Relaxed crystal structures

ScAlSi (Cmcm), relaxed in r2SCAN:
{"group": "Cmcm", "cell": {"a": 4.091, "b": 14.124, "c": 3.615}, "sites": [["Sc", "4c", 0, 0.0888, 0.25], ["Al", "4c", 0, 0.7374, 0.25], ["Si", "4c", 0, 0.4376, 0.25]]}

CeAlSi (I41md), relaxed in r2SCAN:
{"group": "I4_1md", "cell": {"a": 4.236, "c": 14.694}, "sites": [["Ce", "4a", 0, 0, 0], ["Al", "4a", 0, 0, 0.4167], ["Si", "4a", 0, 0, 0.5826]]}
